Relaxed crystal structures

SrTa2Os2 (I4/mmm), relaxed in r2SCAN:
{"group": "I4/mmm", "cell": {"a": 4.376, "c": 11.054}, "sites": [["Sr", "2a", 0, 0, 0], ["Ta", "4d", 0, 0.5, 0.25], ["Os", "4e", 0, 0, 0.379]]}
